Relaxed structures from a DFT study of As substituting for Si at the Σ7 (321)[-111] symmetric tilt grain boundary in diamond-cubic Si

They can include metastable forms and reference structures, such as a clean host or a free molecule. Learned potentials proposed many of the starting structures, and made any amorphous part.

A periodic cell (AsSi251, charge +1), relaxed in r2SCAN:
252
Lattice="12.5729 -5.8805 0 3.1432 11.7609 0 0 0 30.6674" pbc="T T T"
Si 6.675 -1.771 0.158
Si 3.532 4.11 0.159
Si 12.961 4.109 0.158
Si 5.876 0.254 0.956
Si 2.733 6.134 0.956
Si 12.163 6.134 0.956
Si 3.555 0.43 1.092
Si 12.984 0.429 1.092
Si 9.841 6.31 1.092
Si 13.008 -3.332 1.236
Si 9.865 2.548 1.235
Si 6.722 8.429 1.235
Si 2.771 2.526 1.687
Si 12.201 2.526 1.687
Si 9.058 8.407 1.687
Si 9.789 -1.373 2.041
Si 6.645 4.508 2.041
Si 3.502 10.388 2.041
Si 12.12 -1.38 2.211
Si 8.977 4.501 2.209
Si 5.834 10.382 2.209
Si 12.25 -5.076 2.733
Si 9.107 0.805 2.733
Si 5.964 6.685 2.734
Si 6.782 0.824 2.991
Si 3.639 6.704 2.991
Si 13.069 6.704 2.991
Si 9.04 -2.963 3.617
Si 5.897 2.917 3.617
Si 2.754 8.798 3.617
Si 6.694 -2.931 3.811
Si 3.551 2.949 3.81
Si 12.98 2.949 3.81
Si 3.552 -0.884 4.37
Si 12.982 -0.885 4.372
Si 5.922 -0.824 4.442
Si 9.838 4.996 4.37
Si 2.779 5.056 4.442
Si 12.208 5.057 4.442
Si 0.43 1.224 4.996
Si 9.859 1.224 4.996
Si 6.716 7.104 4.997
Si 2.769 1.206 5.153
Si 12.198 1.206 5.152
Si 9.055 7.087 5.153
Si 12.214 -2.575 5.805
Si 9.854 -2.528 5.785
Si 9.071 3.307 5.802
Si 6.711 3.352 5.785
Si 3.568 9.232 5.785
Si 5.928 9.188 5.802
Si 9.064 -0.436 6.511
Si 5.921 5.444 6.511
Si 15.351 5.444 6.511
Si 6.706 -0.412 6.6
Si 3.563 5.468 6.601
Si 12.992 5.469 6.601
Si 9.059 -4.183 7.271
Si 3.56 1.644 7.324
Si 12.99 1.645 7.324
Si 5.916 1.698 7.271
Si 9.846 7.525 7.325
Si 2.772 7.578 7.271
Si 5.922 -2.114 8.021
Si 12.998 -2.149 7.992
Si 9.854 3.732 7.988
Si 2.779 3.765 8.022
Si 12.208 3.765 8.021
Si 6.712 9.613 7.988
Si 12.21 -0.061 8.749
Si 0.42 -0.042 8.724
Si 9.849 -0.04 8.723
Si 6.706 5.839 8.724
Si 2.781 -0.061 8.75
Si 9.067 5.819 8.75
Si 9.844 -3.755 9.441
Si 12.202 -3.83 9.431
Si 6.702 2.125 9.441
Si 9.06 2.055 9.428
Si 5.918 7.934 9.427
Si 3.561 8.003 9.44
Si 6.699 -1.678 10.201
Si 9.048 -1.683 10.245
Si 3.559 4.201 10.201
Si 5.908 4.196 10.248
Si 12.987 4.2 10.2
Si 2.763 10.075 10.243
Si 3.581 0.358 10.927
Si 13.011 0.361 10.923
Si 5.939 0.462 10.899
Si 9.864 6.239 10.928
Si 2.796 6.341 10.898
Si 12.221 6.341 10.894
Si 12.981 -3.418 11.607
Si 2.778 2.46 11.581
Si 9.834 2.459 11.601
Si 12.204 2.46 11.579
Si 6.693 8.337 11.6
Si 9.063 8.342 11.58
Si 12.153 -1.336 12.336
Si 9.016 4.54 12.346
Si 5.876 10.42 12.342
Si 9.829 -1.264 12.473
Si 6.69 4.611 12.478
Si 3.551 10.484 12.472
Si 6.728 0.925 13.079
Si 3.592 6.803 13.075
Si 13.004 6.806 13.076
Si 12.216 -5.039 13.158
Si 9.086 0.86 13.171
Si 5.95 6.737 13.171
Si 6.847 -2.999 13.678
Si 3.707 2.885 13.677
Si 13.135 2.874 13.676
Si 9.13 -2.9 14.044
Si 2.846 8.853 14.042
Si 5.991 2.977 14.055
Si 5.906 -0.943 14.179
Si 2.765 4.941 14.181
Si 12.19 4.931 14.167
Si 13.061 -1.63 14.446
Si 3.637 -1.661 14.451
Si 9.92 4.225 14.458
Si 13.068 -3.947 15.101
Si 9.867 1.92 15.166
Si 6.731 7.797 15.164
Si 2.783 1.772 15.5
Si 12.176 1.775 15.486
Si 9.042 7.655 15.488
Si 3.558 -0.265 16.285
Si 12.983 -0.246 16.289
Si 9.841 5.632 16.288
Si 5.882 -0.43 16.423
Si 12.167 5.432 16.41
Si 2.729 5.464 16.424
Si 2.696 9.21 16.549
Si 8.998 -2.53 16.551
Si 5.856 3.337 16.564
Si 6.658 -2.53 17.023
Si 12.941 3.343 17.027
Si 3.52 3.371 17.022
As 12.213 -4.503 17.377
Si 9.065 1.379 17.373
Si 5.931 7.256 17.37
Si 9.817 -4.504 17.543
Si 6.733 1.382 17.546
Si 3.6 7.268 17.55
Si 9.737 -0.8 18.076
Si 6.609 5.078 18.069
Si 3.477 10.896 18.097
Si 2.662 -0.816 18.327
Si 12.062 -0.806 18.318
Si 8.936 5.059 18.324
Si 12.972 -2.869 19.002
Si 9.811 2.963 18.957
Si 6.672 8.839 18.956
Si 2.75 2.929 19.143
Si 12.158 2.927 19.148
Si 9.022 8.817 19.147
Si 5.878 0.888 19.709
Si 2.732 6.768 19.706
Si 12.158 6.764 19.729
Si 3.508 0.824 19.792
Si 12.936 0.823 19.788
Si 9.783 6.707 19.781
Si 8.992 -1.218 20.34
Si 5.855 4.657 20.332
Si 15.272 4.659 20.359
Si 6.653 -1.204 20.497
Si 3.513 4.678 20.495
Si 12.934 4.666 20.499
Si 12.133 -3.358 21.146
Si 9 2.532 21.126
Si 6.64 2.575 21.145
Si 3.501 8.449 21.146
Si 5.861 8.412 21.126
Si 9.775 -3.3 21.152
Si 0.365 0.436 21.866
Si 2.723 0.413 21.949
Si 9.788 0.44 21.856
Si 12.147 0.414 21.944
Si 6.646 6.317 21.852
Si 9.006 6.293 21.943
Si 12.942 -1.691 22.618
Si 9.793 4.183 22.616
Si 6.653 10.063 22.617
Si 5.865 -1.642 22.669
Si 2.724 4.237 22.667
Si 12.148 4.236 22.673
Si 8.996 -3.731 23.337
Si 5.858 2.151 23.331
Si 2.713 8.032 23.333
Si 3.504 2.117 23.369
Si 12.932 2.116 23.367
Si 9.786 7.996 23.366
Si 9.004 0.043 24.069
Si 6.643 0.063 24.096
Si 3.502 5.944 24.094
Si 5.863 5.924 24.067
Si 12.929 5.943 24.097
Si 15.289 5.922 24.075
Si 9.792 -2.051 24.773
Si 12.151 -2.124 24.786
Si 6.65 3.829 24.772
Si 9.008 3.758 24.786
Si 5.866 9.638 24.787
Si 3.508 9.708 24.774
Si 2.724 1.681 25.547
Si 12.152 1.681 25.546
Si 9.009 7.561 25.547
Si 12.948 -4.194 25.595
Si 9.803 1.686 25.592
Si 6.66 7.566 25.592
Si 3.487 -0.459 26.245
Si 12.917 -0.459 26.243
Si 9.772 5.421 26.245
Si 5.845 -0.356 26.272
Si 2.702 5.524 26.271
Si 12.13 5.523 26.274
Si 6.648 -2.459 26.924
Si 9.018 -2.457 26.945
Si 3.505 3.422 26.924
Si 5.875 3.424 26.944
Si 12.934 3.421 26.924
Si 2.731 9.304 26.945
Si 9.839 -4.537 27.686
Si 6.696 1.344 27.685
Si 3.553 7.224 27.685
Si 12.163 -4.61 27.823
Si 9.021 1.271 27.822
Si 5.877 7.151 27.821
Si 2.694 -0.922 28.423
Si 12.123 -0.923 28.422
Si 8.98 4.958 28.423
Si 9.766 -0.855 28.512
Si 6.622 5.025 28.512
Si 3.479 10.906 28.512
Si 2.574 3.004 29.021
Si 12.004 3.002 29.021
Si 8.861 8.883 29.021
Si 12.865 -2.974 29.395
Si 9.721 2.906 29.395
Si 6.578 8.787 29.395
Si 3.52 0.948 29.516
Si 12.95 0.947 29.516
Si 9.806 6.828 29.517
Si 5.79 1.659 29.796
Si 2.646 7.539 29.796
Si 12.076 7.539 29.796
Si 8.984 -1.918 30.503
Si 5.84 3.963 30.503
Si 2.697 9.843 30.503

A periodic cell (AsSi251, charge +1), relaxed in r2SCAN:
252
Lattice="12.5729 -5.8805 0 3.1432 11.7609 0 0 0 30.6674" pbc="T T T"
Si 6.675 -1.772 0.156
Si 3.533 4.109 0.157
Si 12.962 4.108 0.157
Si 5.877 0.253 0.952
Si 2.734 6.135 0.953
Si 12.163 6.134 0.952
Si 3.556 0.43 1.09
Si 12.986 0.43 1.09
Si 9.842 6.31 1.09
Si 13.009 -3.333 1.23
Si 9.865 2.548 1.231
Si 6.722 8.429 1.23
Si 2.771 2.526 1.684
Si 12.201 2.525 1.686
Si 9.058 8.406 1.684
Si 9.789 -1.374 2.037
Si 6.646 4.507 2.037
Si 3.502 10.387 2.037
Si 12.12 -1.38 2.205
Si 8.977 4.501 2.207
Si 5.834 10.381 2.207
Si 12.251 -5.076 2.729
Si 9.108 0.805 2.73
Si 5.965 6.686 2.731
Si 6.783 0.823 2.988
Si 3.641 6.705 2.988
Si 13.069 6.703 2.988
Si 9.04 -2.964 3.613
Si 5.898 2.917 3.614
Si 2.756 8.799 3.616
Si 6.694 -2.932 3.807
Si 3.552 2.949 3.807
Si 12.982 2.949 3.809
Si 3.553 -0.885 4.367
Si 12.984 -0.885 4.365
Si 5.923 -0.824 4.439
Si 9.839 4.996 4.367
Si 2.78 5.057 4.438
Si 12.209 5.056 4.44
Si 0.431 1.221 4.992
Si 9.859 1.224 4.993
Si 6.717 7.104 4.994
Si 2.77 1.206 5.15
Si 12.198 1.204 5.15
Si 9.056 7.087 5.151
Si 12.214 -2.576 5.794
Si 9.854 -2.53 5.781
Si 9.072 3.307 5.8
Si 6.712 3.351 5.782
Si 3.571 9.234 5.785
Si 5.931 9.188 5.802
Si 9.062 -0.438 6.506
Si 5.924 5.444 6.51
Si 15.352 5.446 6.512
Si 6.704 -0.413 6.598
Si 3.566 5.469 6.596
Si 12.993 5.468 6.599
Si 9.058 -4.184 7.266
Si 3.563 1.642 7.321
Si 12.995 1.649 7.321
Si 5.918 1.698 7.269
Si 9.846 7.524 7.324
Si 2.776 7.577 7.27
Si 13.006 -2.152 7.976
Si 5.925 -2.115 8.023
Si 9.854 3.733 7.985
Si 2.786 3.765 8.016
Si 12.207 3.766 8.021
Si 6.712 9.612 7.989
Si 12.201 -0.072 8.729
Si 0.425 -0.044 8.726
Si 9.843 -0.038 8.72
Si 6.707 5.839 8.723
Si 2.785 -0.06 8.751
Si 9.068 5.819 8.751
Si 9.84 -3.767 9.44
Si 12.197 -3.823 9.413
Si 6.701 2.124 9.439
Si 9.06 2.056 9.427
Si 5.922 7.932 9.432
Si 3.56 8.007 9.439
Si 6.697 -1.679 10.207
Si 9.051 -1.69 10.236
Si 3.566 4.2 10.194
Si 12.992 4.197 10.198
Si 5.915 4.197 10.251
Si 2.767 10.077 10.252
Si 3.58 0.354 10.93
Si 13.031 0.405 10.877
Si 5.941 0.466 10.903
Si 9.864 6.237 10.928
Si 2.818 6.338 10.909
Si 12.222 6.335 10.903
Si 13.003 -3.478 11.585
Si 2.801 2.469 11.589
Si 9.831 2.461 11.599
Si 12.199 2.473 11.598
Si 6.698 8.339 11.603
Si 9.068 8.341 11.586
As 12.159 -1.344 12.345
Si 9.017 4.542 12.35
Si 5.88 10.42 12.351
Si 9.768 -1.277 12.49
Si 6.692 4.61 12.481
Si 3.554 10.49 12.478
Si 6.732 0.92 13.083
Si 3.601 6.822 13.085
Si 13.01 6.799 13.081
Si 12.224 -5.03 13.183
Si 9.095 0.874 13.183
Si 5.959 6.739 13.175
Si 6.852 -2.998 13.684
Si 3.724 2.872 13.69
Si 13.143 2.883 13.688
Si 9.138 -2.919 14.081
Si 6.007 2.976 14.064
Si 2.851 8.867 14.065
Si 5.909 -0.945 14.186
Si 2.803 4.942 14.176
Si 12.19 4.934 14.187
Si 3.639 -1.658 14.462
Si 13.131 -1.664 14.492
Si 9.919 4.227 14.462
Si 13.018 -3.975 15.171
Si 9.869 1.926 15.181
Si 6.733 7.799 15.17
Si 2.759 1.77 15.494
Si 12.179 1.786 15.491
Si 9.043 7.654 15.494
Si 3.548 -0.258 16.294
Si 12.967 -0.238 16.294
Si 9.834 5.628 16.294
Si 5.871 -0.426 16.428
Si 2.725 5.444 16.421
Si 12.156 5.452 16.429
Si 8.985 -2.546 16.588
Si 5.849 3.334 16.575
Si 2.703 9.216 16.574
Si 6.648 -2.524 17.027
Si 3.511 3.352 17.029
Si 12.941 3.358 17.03
Si 12.206 -4.505 17.382
Si 9.064 1.376 17.384
Si 5.921 7.252 17.374
Si 3.586 7.258 17.543
Si 9.875 -4.502 17.551
Si 6.732 1.38 17.551
Si 9.744 -0.801 18.079
Si 6.603 5.077 18.074
Si 3.462 10.958 18.073
Si 2.643 -0.822 18.331
Si 12.069 -0.824 18.33
Si 8.928 5.06 18.33
Si 12.958 -2.915 18.957
Si 9.813 2.967 18.959
Si 6.666 8.842 18.956
Si 2.732 2.932 19.152
Si 12.159 2.933 19.152
Si 9.014 8.812 19.151
Si 5.872 0.886 19.712
Si 2.729 6.766 19.708
Si 12.157 6.766 19.713
Si 3.503 0.824 19.784
Si 12.933 0.826 19.781
Si 9.788 6.706 19.783
Si 8.992 -1.223 20.341
Si 5.851 4.658 20.338
Si 15.28 4.659 20.338
Si 6.653 -1.206 20.494
Si 3.513 4.676 20.494
Si 12.941 4.675 20.495
Si 9.782 -3.306 21.144
Si 12.142 -3.35 21.126
Si 8.999 2.531 21.127
Si 6.639 2.575 21.144
Si 5.856 8.411 21.126
Si 3.496 8.455 21.141
Si 0.36 0.438 21.853
Si 2.718 0.413 21.943
Si 9.789 0.439 21.854
Si 12.147 0.412 21.94
Si 6.646 6.319 21.853
Si 9.005 6.294 21.942
Si 12.938 -1.696 22.612
Si 9.795 4.185 22.614
Si 6.651 10.065 22.613
Si 5.863 -1.643 22.666
Si 2.721 4.238 22.666
Si 12.15 4.237 22.667
Si 8.999 -3.731 23.33
Si 5.856 2.15 23.33
Si 2.712 8.03 23.327
Si 3.502 2.117 23.363
Si 12.931 2.116 23.361
Si 9.788 7.997 23.363
Si 9.004 0.043 24.066
Si 6.643 0.063 24.092
Si 3.5 5.944 24.091
Si 5.861 5.923 24.065
Si 12.93 5.943 24.092
Si 15.29 5.923 24.065
Si 9.793 -2.052 24.769
Si 12.151 -2.123 24.782
Si 6.65 3.829 24.769
Si 9.008 3.758 24.783
Si 5.864 9.638 24.783
Si 3.506 9.709 24.767
Si 2.723 1.681 25.543
Si 12.153 1.68 25.542
Si 9.009 7.561 25.543
Si 12.947 -4.194 25.588
Si 9.803 1.686 25.589
Si 6.66 7.567 25.588
Si 3.486 -0.459 26.24
Si 12.916 -0.46 26.24
Si 9.773 5.421 26.241
Si 5.844 -0.357 26.269
Si 2.701 5.524 26.268
Si 12.131 5.523 26.269
Si 6.648 -2.459 26.921
Si 9.018 -2.457 26.941
Si 3.505 3.422 26.92
Si 5.875 3.424 26.941
Si 12.935 3.421 26.92
Si 2.732 9.304 26.94
Si 9.839 -4.538 27.682
Si 6.695 1.343 27.682
Si 3.552 7.224 27.681
Si 12.164 -4.611 27.817
Si 9.02 1.27 27.818
Si 5.877 7.151 27.818
Si 2.694 -0.922 28.419
Si 12.124 -0.922 28.419
Si 8.981 4.958 28.42
Si 9.766 -0.855 28.508
Si 6.623 5.026 28.508
Si 3.479 10.906 28.508
Si 2.575 3.003 29.018
Si 12.005 3.002 29.018
Si 8.862 8.883 29.018
Si 12.865 -2.975 29.39
Si 9.722 2.906 29.391
Si 6.579 8.787 29.39
Si 3.52 0.948 29.515
Si 12.95 0.947 29.515
Si 9.806 6.828 29.515
Si 5.79 1.659 29.793
Si 2.647 7.539 29.792
Si 12.077 7.539 29.793
Si 8.984 -1.918 30.499
Si 5.841 3.963 30.5
Si 2.697 9.843 30.499

A periodic cell (AsSi251, charge +1), relaxed in r2SCAN:
252
Lattice="12.5729 -5.8805 0 3.1432 11.7609 0 0 0 30.6674" pbc="T T T"
Si 6.676 -1.771 0.159
Si 3.534 4.11 0.159
Si 12.963 4.11 0.159
Si 5.878 0.254 0.956
Si 2.735 6.134 0.957
Si 12.164 6.134 0.957
Si 3.556 0.43 1.092
Si 12.986 0.43 1.093
Si 9.843 6.31 1.092
Si 13.01 -3.332 1.236
Si 9.867 2.548 1.236
Si 6.724 8.428 1.236
Si 2.773 2.526 1.687
Si 12.203 2.526 1.688
Si 9.06 8.406 1.688
Si 9.79 -1.373 2.041
Si 6.647 4.507 2.041
Si 3.504 10.388 2.041
Si 12.122 -1.379 2.21
Si 8.979 4.501 2.21
Si 5.836 10.382 2.209
Si 12.252 -5.076 2.733
Si 9.109 0.805 2.734
Si 5.966 6.685 2.734
Si 6.784 0.823 2.991
Si 3.641 6.704 2.991
Si 13.071 6.704 2.991
Si 9.042 -2.964 3.617
Si 5.899 2.916 3.618
Si 2.756 8.797 3.617
Si 6.696 -2.931 3.811
Si 3.553 2.949 3.81
Si 12.982 2.949 3.811
Si 3.554 -0.885 4.37
Si 12.984 -0.885 4.37
Si 5.924 -0.824 4.442
Si 9.84 4.996 4.371
Si 2.78 5.056 4.442
Si 12.21 5.056 4.442
Si 0.432 1.223 4.996
Si 9.861 1.223 4.997
Si 6.718 7.103 4.997
Si 2.771 1.206 5.152
Si 12.2 1.206 5.153
Si 9.057 7.087 5.153
Si 12.216 -2.574 5.802
Si 9.856 -2.529 5.785
Si 9.073 3.307 5.803
Si 6.713 3.351 5.786
Si 3.57 9.232 5.785
Si 5.93 9.187 5.802
Si 9.066 -0.437 6.511
Si 5.923 5.443 6.511
Si 15.353 5.444 6.51
Si 6.708 -0.413 6.601
Si 3.565 5.468 6.6
Si 12.994 5.468 6.601
Si 9.061 -4.183 7.271
Si 3.563 1.643 7.323
Si 12.992 1.643 7.325
Si 5.918 1.697 7.272
Si 9.849 7.524 7.325
Si 2.774 7.577 7.269
Si 5.924 -2.115 8.022
Si 13 -2.149 7.988
Si 9.856 3.732 7.988
Si 2.781 3.764 8.02
Si 12.21 3.765 8.021
Si 6.714 9.612 7.987
Si 2.783 -0.062 8.749
Si 0.423 -0.041 8.722
Si 9.851 -0.042 8.724
Si 6.709 5.837 8.723
Si 12.212 -0.063 8.75
Si 9.069 5.819 8.751
Si 9.847 -3.757 9.441
Si 12.205 -3.828 9.427
Si 6.705 2.122 9.442
Si 9.063 2.052 9.428
Si 5.92 7.932 9.425
Si 3.562 8.003 9.438
Si 6.703 -1.68 10.201
Si 9.052 -1.685 10.247
Si 3.561 4.198 10.199
Si 5.91 4.194 10.247
Si 12.988 4.2 10.201
Si 2.764 10.075 10.241
Si 3.584 0.359 10.925
Si 13.012 0.356 10.927
Si 5.942 0.46 10.902
Si 9.867 6.238 10.928
Si 2.797 6.339 10.893
Si 12.225 6.341 10.897
Si 12.981 -3.422 11.599
Si 2.778 2.46 11.579
Si 9.837 2.456 11.601
Si 12.207 2.457 11.578
Si 6.695 8.336 11.597
Si 9.065 8.341 11.581
Si 12.158 -1.343 12.342
Si 9.019 4.538 12.343
Si 5.876 10.418 12.335
Si 9.833 -1.269 12.477
Si 6.694 4.608 12.476
Si 3.552 10.497 12.466
Si 6.731 0.922 13.083
Si 3.595 6.794 13.07
Si 13.013 6.805 13.076
Si 12.227 -5.026 13.162
Si 9.09 0.856 13.171
Si 5.951 6.734 13.166
Si 6.848 -3.001 13.68
Si 3.709 2.882 13.676
Si 13.132 2.879 13.678
Si 2.848 8.851 14.022
Si 9.131 -2.904 14.05
Si 5.992 2.976 14.053
Si 5.904 -0.945 14.183
Si 2.761 4.935 14.177
Si 12.191 4.935 14.172
Si 3.635 -1.665 14.444
Si 13.061 -1.653 14.456
Si 9.921 4.222 14.455
Si 13.021 -3.967 15.15
Si 9.867 1.919 15.165
Si 6.73 7.796 15.159
Si 2.753 1.787 15.489
Si 12.179 1.77 15.486
Si 9.039 7.652 15.487
Si 12.976 -0.254 16.288
Si 3.541 -0.249 16.26
Si 9.83 5.625 16.285
Si 5.866 -0.434 16.43
Si 2.724 5.457 16.418
Si 12.152 5.454 16.413
Si 2.665 9.149 16.539
Si 8.992 -2.542 16.56
Si 5.851 3.335 16.562
Si 6.653 -2.531 17.021
Si 3.517 3.364 17.02
Si 12.915 3.359 17.024
Si 12.188 -4.445 17.363
Si 9.064 1.373 17.372
Si 5.933 7.251 17.365
Si 9.858 -4.504 17.548
Si 6.729 1.38 17.543
Si 3.605 7.247 17.558
Si 9.741 -0.805 18.071
Si 6.605 5.072 18.071
As 3.455 10.955 18.09
Si 2.702 -0.815 18.319
Si 12.066 -0.821 18.321
Si 8.931 5.059 18.325
Si 12.967 -2.906 18.973
Si 9.806 2.962 18.954
Si 6.669 8.828 18.958
Si 2.74 2.944 19.143
Si 12.155 2.923 19.149
Si 9.022 8.817 19.147
Si 5.878 0.886 19.707
Si 2.726 6.761 19.711
Si 12.153 6.775 19.713
Si 3.504 0.841 19.796
Si 12.93 0.817 19.785
Si 9.782 6.704 19.783
Si 8.994 -1.22 20.336
Si 5.856 4.659 20.336
Si 15.265 4.65 20.424
Si 6.654 -1.205 20.497
Si 3.518 4.676 20.501
Si 12.922 4.676 20.487
Si 9.778 -3.302 21.149
Si 12.138 -3.341 21.133
Si 9 2.53 21.125
Si 6.638 2.575 21.145
Si 5.867 8.411 21.132
Si 3.508 8.434 21.151
Si 9.787 0.438 21.855
Si 12.146 0.414 21.945
Si 0.372 0.462 21.876
Si 6.65 6.315 21.856
Si 9.008 6.295 21.945
Si 2.728 0.415 21.952
Si 12.94 -1.692 22.621
Si 9.794 4.183 22.613
Si 6.657 10.064 22.621
Si 5.868 -1.642 22.67
Si 2.723 4.239 22.67
Si 12.153 4.238 22.672
Si 8.999 -3.728 23.335
Si 5.861 2.151 23.333
Si 2.711 8.032 23.34
Si 3.507 2.121 23.371
Si 12.931 2.116 23.366
Si 9.789 7.997 23.367
Si 9.006 0.044 24.069
Si 6.645 0.064 24.097
Si 3.503 5.943 24.097
Si 5.864 5.925 24.069
Si 12.928 5.946 24.097
Si 15.288 5.923 24.081
Si 12.152 -2.121 24.789
Si 9.794 -2.05 24.774
Si 6.653 3.83 24.772
Si 9.012 3.759 24.786
Si 5.868 9.639 24.789
Si 3.51 9.71 24.776
Si 2.726 1.682 25.549
Si 12.154 1.682 25.547
Si 9.011 7.562 25.547
Si 12.949 -4.19 25.597
Si 9.804 1.687 25.593
Si 6.662 7.566 25.594
Si 3.488 -0.458 26.246
Si 12.917 -0.458 26.246
Si 9.774 5.422 26.245
Si 5.846 -0.356 26.273
Si 2.702 5.525 26.274
Si 12.132 5.524 26.274
Si 6.649 -2.458 26.925
Si 9.019 -2.456 26.946
Si 3.508 3.423 26.925
Si 5.878 3.425 26.944
Si 12.936 3.422 26.925
Si 2.732 9.305 26.947
Si 9.84 -4.536 27.686
Si 6.697 1.344 27.686
Si 3.554 7.225 27.687
Si 12.165 -4.609 27.825
Si 9.022 1.271 27.822
Si 5.879 7.151 27.823
Si 2.696 -0.922 28.424
Si 12.125 -0.921 28.424
Si 8.982 4.958 28.423
Si 9.767 -0.854 28.513
Si 6.624 5.026 28.513
Si 3.481 10.907 28.514
Si 2.576 3.004 29.022
Si 12.005 3.003 29.022
Si 8.862 8.884 29.022
Si 12.867 -2.973 29.396
Si 9.723 2.906 29.396
Si 6.58 8.787 29.396
Si 3.522 0.948 29.517
Si 12.951 0.948 29.517
Si 9.808 6.828 29.517
Si 5.792 1.659 29.796
Si 2.648 7.539 29.797
Si 12.078 7.54 29.797
Si 8.985 -1.918 30.504
Si 5.842 3.963 30.504
Si 2.698 9.843 30.504
